Relaxed structures: FeSi

In FeSi, one Fe atom in 16 was replaced by Mo, Sn or Pt. All runs used one cell of 32 atoms, in which the atoms and the lattice relaxed.

Mo substituting for Fe in FeSi (Pm-3m), 1 in 16, relaxed in r2SCAN:
{"group": "Fm-3m", "cell": {"a": 10.999}, "sites": [["Fe", "4b", 0, 0, 0.5], ["Fe", "8c", 0.25, 0.25, 0.25], ["Fe", "24d", 0, 0.25, 0.25], ["Fe", "24e", 0, 0, 0.2555], ["Mo", "4a", 0, 0, 0], ["Si", "32f", 0.1236, 0.1236, 0.3764], ["Si", "32f", 0.1276, 0.1276, 0.1276]]}

Mo substituting for Fe in FeSi (Pm-3m), 1 in 16, relaxed in PBEsol:
{"group": "Fm-3m", "cell": {"a": 11.016}, "sites": [["Fe", "4b", 0, 0, 0.5], ["Fe", "8c", 0.25, 0.25, 0.25], ["Fe", "24d", 0, 0.25, 0.25], ["Fe", "24e", 0, 0, 0.255], ["Mo", "4a", 0, 0, 0], ["Si", "32f", 0.1236, 0.1236, 0.3764], ["Si", "32f", 0.1277, 0.1277, 0.1277]]}

Sn substituting for Fe in FeSi (Pm-3m), 1 in 16, spin-polarized, relaxed in r2SCAN:
{"group": "Fm-3m", "cell": {"a": 11.105}, "sites": [["Fe", "4b", 0, 0, 0.5], ["Fe", "8c", 0.25, 0.25, 0.25], ["Fe", "24d", 0, 0.25, 0.25], ["Fe", "24e", 0, 0, 0.2493], ["Si", "32f", 0.1236, 0.1236, 0.3764], ["Si", "32f", 0.1346, 0.1346, 0.1346], ["Sn", "4a", 0, 0, 0]]}

Sn substituting for Fe in FeSi (Pm-3m), 1 in 16, spin-polarized, relaxed in PBEsol:
{"group": "Fm-3m", "cell": {"a": 11.119}, "sites": [["Fe", "4b", 0, 0, 0.5], ["Fe", "8c", 0.25, 0.25, 0.25], ["Fe", "24d", 0, 0.25, 0.25], ["Fe", "24e", 0, 0, 0.2495], ["Si", "32f", 0.123, 0.123, 0.377], ["Si", "32f", 0.1343, 0.1343, 0.1343], ["Sn", "4a", 0, 0, 0]]}

Pt substituting for Fe in FeSi (Pm-3m), 1 in 16, spin-polarized, relaxed in r2SCAN:
{"group": "Fm-3m", "cell": {"a": 11.024}, "sites": [["Fe", "4b", 0, 0, 0.5], ["Fe", "8c", 0.25, 0.25, 0.25], ["Fe", "24d", 0, 0.25, 0.25], ["Fe", "24e", 0, 0, 0.247], ["Pt", "4a", 0, 0, 0], ["Si", "32f", 0.1231, 0.1231, 0.3769], ["Si", "32f", 0.1305, 0.1305, 0.1305]]}

Pt substituting for Fe in FeSi (Pm-3m), 1 in 16, spin-polarized, relaxed in PBEsol:
{"group": "Fm-3m", "cell": {"a": 11.024}, "sites": [["Fe", "4b", 0, 0, 0.5], ["Fe", "8c", 0.25, 0.25, 0.25], ["Fe", "24d", 0, 0.25, 0.25], ["Fe", "24e", 0, 0, 0.2493], ["Pt", "4a", 0, 0, 0], ["Si", "32f", 0.1238, 0.1238, 0.3762], ["Si", "32f", 0.1305, 0.1305, 0.1305]]}
